Relaxed structures: P-3m1 MgI2(0001) on Immm CsS(101)

10 cells of MgI2(0001) on 4 of CsS(101), with [1-100] along [010]; the film is strained by +1.9% and −1.2% in the plane and +0.1% along its normal. The learned potential PET-MAD placed the film on the substrate, for up to three pairs of terminations. DFT then relaxed up to 6 Å on each side of the interface, with the rest of the substrate held and the rest of the film rigid, and the same atoms of each slab alone.

The interface (40 Cs, 60 I, 30 Mg and 40 S atoms), relaxed in r2SCAN+rVV10:
170
Lattice="4.2618 5.9651 0 -16.698 11.9301 0 0 0 53.76" pbc="T T F"
Cs -6.675 4.771 6.72
Cs -0.369 4.771 6.72
Cs -15.024 10.736 6.72
Cs -8.718 10.736 6.72
S 1.467 2.15 7.838
S -3.601 3.867 7.824
S 2.705 3.867 7.824
S -6.882 8.115 7.838
S -0.576 8.115 7.838
S -11.95 9.832 7.824
S -5.644 9.832 7.824
S -8.925 14.08 7.838
Cs -1.696 1.216 8.991
Cs -10.045 7.181 8.991
Cs -3.74 7.181 8.991
Cs -12.089 13.146 8.991
Cs -4.605 3.295 11.087
Cs 1.7 3.295 11.087
Cs -12.954 9.26 11.087
Cs -6.649 9.26 11.087
S -1.478 2.35 12.27
S -4.746 6.602 12.27
S 1.559 6.602 12.27
S -9.827 8.315 12.27
S -3.522 8.315 12.27
S -13.095 12.567 12.27
S -6.79 12.567 12.27
S -11.871 14.28 12.27
Cs -7.921 5.659 13.445
Cs -1.615 5.659 13.445
Cs -16.27 11.624 13.445
Cs -9.964 11.624 13.445
Cs -2.521 1.801 15.538
Cs -10.87 7.766 15.538
Cs -4.564 7.766 15.538
Cs -12.913 13.731 15.538
S 0.61 0.858 16.714
S -2.658 5.11 16.714
S 3.648 5.11 16.714
S -7.739 6.823 16.714
S -1.434 6.823 16.714
S -11.007 11.075 16.714
S -4.701 11.075 16.714
S -9.783 12.788 16.714
Cs -5.832 4.167 17.889
Cs 0.473 4.167 17.889
Cs -14.181 10.132 17.889
Cs -7.876 10.132 17.889
Cs -0.432 0.309 19.982
Cs -8.781 6.274 19.982
Cs -2.476 6.274 19.982
Cs -10.825 12.239 19.982
S -0.569 3.618 21.157
S -5.651 5.331 21.157
S 0.655 5.331 21.157
S -8.918 9.583 21.157
S -2.613 9.583 21.157
S -14 11.296 21.157
S -7.694 11.296 21.157
S -10.962 15.548 21.157
Cs -5.794 8.637 22.364
Cs 0.505 8.628 22.361
Cs -12.092 8.65 22.376
Cs -14.139 14.604 22.37
Cs -0.365 4.719 24.454
Cs -14.991 10.723 24.456
Cs -8.697 10.721 24.455
Cs -2.417 10.681 24.451
S -3.554 3.761 25.64
S -6.825 8.038 25.638
S -0.531 8.016 25.669
S -5.578 9.742 25.672
S -11.866 9.794 25.694
S -15.137 14.013 25.677
S -8.825 14.036 25.652
S -13.923 15.74 25.651
Cs -3.737 7.043 26.622
Cs 2.607 7.102 26.621
Cs -5.724 13.071 26.625
Cs -11.999 13.137 26.669
I 0.127 2.016 30.039
I -3.219 4.4 30.006
I 0.573 6.188 30.023
I -6.562 6.789 30.004
I -2.746 8.598 30.044
I -9.906 9.178 30.032
I -6.104 10.952 30.026
I -13.258 11.535 30.042
I -9.446 13.333 30.016
I -12.787 15.72 30.01
Mg -0.854 4.2 31.695
Mg 2.958 5.986 31.694
Mg -4.182 6.582 31.692
Mg -0.368 8.383 31.693
Mg -7.522 8.964 31.689
Mg -3.721 10.778 31.697
Mg -10.864 11.362 31.702
Mg -7.063 13.136 31.697
Mg -14.196 13.737 31.7
Mg -10.42 15.508 31.694
I -2.267 2.214 33.362
I 1.538 4.001 33.357
I -5.597 4.605 33.36
I -1.797 6.391 33.358
I -8.937 6.985 33.363
I -5.144 8.776 33.356
I -12.288 9.36 33.358
I -8.482 11.155 33.363
I -15.626 11.744 33.361
I -11.827 13.538 33.373
I 0.134 2.036 36.906
I -3.205 4.422 36.906
I 0.595 6.211 36.906
I -6.545 6.808 36.906
I -2.744 8.598 36.906
I -9.885 9.194 36.906
I -6.084 10.983 36.906
I -13.224 11.58 36.906
I -9.424 13.37 36.906
I -12.763 15.755 36.906
Mg -0.826 4.223 38.57
Mg 2.975 6.013 38.57
Mg -4.165 6.609 38.57
Mg -0.365 8.399 38.57
Mg -7.505 8.995 38.57
Mg -3.704 10.785 38.57
Mg -10.845 11.381 38.57
Mg -7.044 13.171 38.57
Mg -14.184 13.767 38.57
Mg -10.383 15.557 38.57
I -2.248 2.234 40.231
I 1.552 4.023 40.231
I -5.588 4.62 40.231
I -1.787 6.409 40.231
I -8.927 7.006 40.231
I -5.127 8.795 40.231
I -12.267 9.392 40.231
I -8.466 11.181 40.231
I -15.607 11.778 40.231
I -11.806 13.568 40.231
I 0.141 2.047 43.751
I -3.199 4.433 43.751
I 0.602 6.222 43.751
I -6.538 6.819 43.751
I -2.737 8.608 43.751
I -9.878 9.205 43.751
I -6.077 10.994 43.751
I -13.217 11.591 43.751
I -9.417 13.38 43.751
I -12.756 15.766 43.751
Mg -0.819 4.232 45.408
Mg 2.981 6.022 45.408
Mg -4.159 6.618 45.408
Mg -0.358 8.408 45.408
Mg -7.499 9.004 45.408
Mg -3.698 10.794 45.408
Mg -10.838 11.39 45.408
Mg -7.037 13.18 45.408
Mg -14.178 13.776 45.408
Mg -10.377 15.566 45.408
I -2.239 2.246 47.056
I 1.562 4.035 47.056
I -5.579 4.632 47.056
I -1.778 6.421 47.056
I -8.918 7.018 47.056
I -5.118 8.807 47.056
I -12.258 9.404 47.056
I -8.457 11.194 47.056
I -15.598 11.79 47.056
I -11.797 13.579 47.056

The strained slab of P-3m1 MgI2(0001) alone (60 I and 30 Mg atoms), relaxed in r2SCAN+rVV10:
90
Lattice="4.2618 5.9651 0 -16.698 11.9301 0 0 0 30.24" pbc="T T F"
I 0.104 1.987 6.634
I -3.236 4.375 6.634
I 0.563 6.164 6.637
I -6.577 6.763 6.633
I -2.774 8.553 6.634
I -9.914 9.149 6.634
I -6.113 10.94 6.635
I -13.254 11.535 6.633
I -9.454 13.324 6.636
I -12.794 15.711 6.633
Mg -0.856 4.176 8.289
Mg 2.945 5.967 8.289
Mg -4.195 6.565 8.287
Mg -0.394 8.354 8.29
Mg -7.534 8.953 8.288
Mg -3.732 10.742 8.289
Mg -10.874 11.338 8.288
Mg -7.072 13.129 8.289
Mg -14.213 13.724 8.287
Mg -10.414 15.515 8.287
I -2.278 2.186 9.947
I 1.523 3.977 9.946
I -5.615 4.575 9.946
I -1.817 6.362 9.944
I -8.954 6.963 9.944
I -5.155 8.75 9.945
I -12.297 9.349 9.944
I -8.495 11.138 9.945
I -15.634 11.736 9.946
I -11.834 13.522 9.945
I 0.12 2.015 13.457
I -3.22 4.401 13.457
I 0.581 6.19 13.457
I -6.559 6.787 13.457
I -2.759 8.576 13.457
I -9.899 9.173 13.457
I -6.098 10.962 13.457
I -13.239 11.559 13.457
I -9.438 13.348 13.457
I -12.777 15.734 13.457
Mg -0.84 4.202 15.121
Mg 2.961 5.991 15.121
Mg -4.18 6.588 15.121
Mg -0.379 8.377 15.121
Mg -7.519 8.974 15.121
Mg -3.719 10.763 15.121
Mg -10.859 11.36 15.121
Mg -7.058 13.149 15.121
Mg -14.198 13.746 15.121
Mg -10.398 15.535 15.121
I -2.262 2.213 16.782
I 1.538 4.002 16.782
I -5.602 4.599 16.782
I -1.801 6.388 16.782
I -8.942 6.985 16.782
I -5.141 8.774 16.782
I -12.281 9.371 16.782
I -8.48 11.16 16.782
I -15.621 11.757 16.782
I -11.82 13.546 16.782
I 0.127 2.025 20.302
I -3.213 4.411 20.302
I 0.588 6.201 20.302
I -6.552 6.797 20.302
I -2.752 8.587 20.302
I -9.892 9.183 20.302
I -6.091 10.973 20.302
I -13.232 11.569 20.302
I -9.431 13.359 20.302
I -12.77 15.745 20.302
Mg -0.834 4.211 21.959
Mg 2.967 6 21.959
Mg -4.173 6.597 21.959
Mg -0.373 8.386 21.959
Mg -7.513 8.983 21.959
Mg -3.712 10.773 21.959
Mg -10.852 11.369 21.959
Mg -7.052 13.159 21.959
Mg -14.192 13.755 21.959
Mg -10.391 15.545 21.959
I -2.253 2.225 23.607
I 1.548 4.014 23.607
I -5.593 4.611 23.607
I -1.792 6.4 23.607
I -8.933 6.997 23.607
I -5.132 8.786 23.607
I -12.272 9.383 23.607
I -8.471 11.172 23.607
I -15.612 11.769 23.607
I -11.811 13.558 23.607
